Relaxed structures: Fm-3m Ac(111) on P21/m Zn3Mo2O9(001)

4 cells of Ac(111) on 1 of Zn3Mo2O9(001), with [1-21] along [010]; the film is strained by +2.3% and −3.5% in the plane and +0.1% along its normal. The learned potential PET-MAD placed the film on the substrate, for up to three pairs of terminations. DFT then relaxed up to 6 Å on each side of the interface, with the rest of the substrate held and the rest of the film rigid, and the same atoms of each slab alone.

The interface (Ac16Mo12O54Zn18), relaxed in r2SCAN+rVV10:
100
Lattice="7.0909 0 0 0 7.7214 0 0 0 44.8" pbc="T T F"
O 5.316 3.381 6.518
O 1.771 4.559 6.594
Zn 3.543 3.959 6.675
Zn 7.089 3.959 6.676
O 5.312 0.161 7.644
Zn 5.316 2.074 7.949
O 0.332 2.291 7.948
O 3.212 2.291 7.949
O 3.875 5.458 8.16
O 6.758 5.463 8.155
Zn 1.77 5.648 8.197
O 1.772 7.57 8.352
Mo 5.315 6.405 8.588
Mo 1.772 1.564 8.69
O 5.317 2.199 9.915
O 1.774 5.049 10.077
O 5.317 6.798 10.298
O 1.771 1.802 10.424
Mo 5.318 2.426 11.65
Mo 1.773 5.428 11.787
O 5.318 4.16 11.944
Zn 5.318 6.088 12.117
O 0.34 6.386 12.227
O 3.205 6.386 12.227
O 3.886 1.674 12.392
O 6.75 1.674 12.392
Zn 1.773 1.994 12.352
O 1.773 3.917 12.695
O 5.318 7.024 13.827
Zn 0 0.067 13.874
Zn 3.545 0.067 13.874
O 1.773 0.83 13.92
O 5.318 3.938 15.052
Zn 5.318 5.861 15.395
O 0.341 6.18 15.355
O 3.205 6.18 15.355
O 3.886 1.468 15.52
O 6.751 1.468 15.52
Zn 1.773 1.767 15.63
O 1.773 3.695 15.803
Mo 5.318 2.427 15.96
Mo 1.773 5.428 16.097
O 5.318 5.999 17.331
O 1.773 1.165 17.487
O 5.318 2.796 17.678
O 1.773 5.683 17.835
Mo 5.318 6.253 19.069
Mo 1.773 1.534 19.205
O 5.318 0.266 19.362
Zn 5.318 2.194 19.536
O 0.34 2.492 19.646
O 3.205 2.492 19.646
O 3.886 5.502 19.811
O 6.75 5.502 19.811
Zn 1.773 5.821 19.771
O 1.773 0.023 20.114
O 5.318 3.13 21.246
Zn 0 3.894 21.292
Zn 3.545 3.894 21.292
O 1.773 4.658 21.338
O 3.107 1.845 22.257
O 5.318 0.044 22.47
O 0.312 2.24 22.709
Zn 5.383 1.948 22.762
O 6.702 5.231 22.933
O 3.815 5.372 23.011
Zn 1.728 5.573 23.165
O 1.324 7.492 23.188
Mo 1.795 1.47 23.344
Mo 5.319 6.246 23.353
O 4.862 2.84 24.385
O 1.98 2.999 24.552
O 2.973 0.775 24.97
O 5.436 6.604 25.118
O 1.742 5.696 25.242
Mo 3.668 2.488 25.647
Zn 0.23 6.726 26.21
Mo 1.964 4.082 26.297
O 0.085 3.636 26.496
O 3.97 4.244 26.731
Ac 3.497 7.051 26.782
O 4.778 1.577 27.129
Zn 5.867 4.875 27.286
O 2.246 2.252 27.396
Ac 7.014 1.746 27.897
O 2.073 5.114 28.147
Ac 3.61 3.308 29.061
Ac 0.501 5.944 29.568
Ac 2.168 0.993 32.478
Ac 5.847 2.925 32.516
Ac 5.571 6.816 32.593
Ac 2.196 4.775 32.747
Ac 4.502 0.97 35.869
Ac 0.957 2.9 35.869
Ac 4.502 4.83 35.869
Ac 0.957 6.761 35.869
Ac 6.742 0.969 38.971
Ac 3.196 2.899 38.971
Ac 6.742 4.83 38.971
Ac 3.196 6.76 38.971

The strained slab of Fm-3m Ac(111) alone (Ac16), relaxed in r2SCAN+rVV10:
16
Lattice="7.0909 0 0 0 7.7214 0 0 0 22.4" pbc="T T F"
Ac 4.947 0.831 6.192
Ac 1.401 2.761 6.193
Ac 4.947 4.691 6.192
Ac 1.401 6.622 6.193
Ac 2.583 0.829 9.344
Ac 6.129 2.759 9.344
Ac 2.583 4.69 9.344
Ac 6.129 6.62 9.344
Ac 4.803 0.81 12.775
Ac 1.257 2.74 12.775
Ac 4.803 4.671 12.775
Ac 1.257 6.601 12.775
Ac 7.042 0.809 15.877
Ac 3.497 2.739 15.877
Ac 7.042 4.67 15.877
Ac 3.497 6.6 15.877

The interface (Ac16Mo12O54Zn18), relaxed in r2SCAN+rVV10:
100
Lattice="7.0909 0 0 0 7.7214 0 0 0 46.08" pbc="T T F"
O 1.774 5.267 6.817
O 5.31 1.805 6.879
O 5.32 4.227 8.321
Mo 5.317 2.444 8.437
Mo 1.773 5.644 8.456
O 0.24 6.542 8.862
O 3.308 6.542 8.863
Zn 5.317 5.953 9.032
O 3.802 1.856 9.259
O 6.835 1.854 9.253
O 1.773 4.128 9.393
Zn 1.772 2.271 9.497
Zn 3.556 0.105 10.564
Zn 7.076 0.112 10.562
O 5.318 7.033 10.627
O 1.774 0.823 10.756
O 5.316 3.938 11.825
O 0.345 6.164 12.132
O 3.201 6.163 12.131
Zn 5.317 5.869 12.192
O 3.889 1.473 12.317
O 6.748 1.477 12.312
Zn 1.773 1.754 12.457
O 1.773 3.695 12.59
Mo 5.318 2.427 12.747
Mo 1.773 5.428 12.884
O 5.318 5.999 14.117
O 1.773 1.165 14.274
O 5.318 2.796 14.465
O 1.773 5.683 14.621
Mo 5.318 6.253 15.855
Mo 1.773 1.534 15.992
O 5.318 0.266 16.149
Zn 5.318 2.194 16.322
O 0.34 2.492 16.432
O 3.205 2.492 16.432
O 3.886 5.502 16.597
O 6.75 5.502 16.597
Zn 1.773 5.821 16.557
O 1.773 0.023 16.9
O 5.318 3.13 18.032
Zn 0 3.894 18.079
Zn 3.545 3.894 18.079
O 1.773 4.658 18.125
O 5.318 0.044 19.257
Zn 5.318 1.967 19.6
O 0.341 2.286 19.56
O 3.205 2.286 19.56
O 3.886 5.296 19.725
O 6.751 5.296 19.725
Zn 1.773 5.594 19.835
O 1.773 7.522 20.008
Mo 5.318 6.254 20.165
Mo 1.773 1.534 20.302
O 5.318 2.105 21.536
O 1.773 4.992 21.692
O 5.318 6.623 21.883
O 1.773 1.789 22.04
Mo 5.318 2.359 23.273
Mo 1.773 5.361 23.41
O 5.217 4.088 23.539
Zn 5.247 5.991 23.719
O 3.16 6.423 23.729
O 0.272 6.217 23.802
O 3.898 1.565 23.985
O 6.798 1.684 23.995
Zn 1.835 1.949 23.997
O 1.968 3.863 24.485
Zn 7.021 0.008 25.223
O 5.299 7.013 25.376
Zn 3.43 7.625 25.435
O 1.66 0.669 25.463
O 0.41 4.782 26.537
O 4.837 4.036 26.568
Mo 2.1 4.438 26.591
O 3.07 6.141 26.804
O 2.671 2.649 26.924
Zn 5.257 6.032 27.093
Mo 4.695 2.362 27.2
Zn 1.403 1.131 27.427
O 6.545 2.002 27.649
O 4.208 1.015 28.549
O 2.008 4.527 28.674
Ac 6.68 4.178 29.029
Ac 2.946 6.692 29.199
Ac 6.409 0.497 29.671
Ac 3.201 2.803 29.958
O 5.586 2.583 30.591
Ac 5.816 2.751 32.973
Ac 2.168 0.8 33.279
Ac 2.197 4.758 33.305
Ac 5.759 6.559 33.284
Ac 4.441 0.773 36.539
Ac 0.895 2.703 36.539
Ac 4.441 4.634 36.539
Ac 0.895 6.564 36.539
Ac 6.68 0.772 39.64
Ac 3.135 2.702 39.64
Ac 6.68 4.633 39.64
Ac 3.135 6.563 39.64
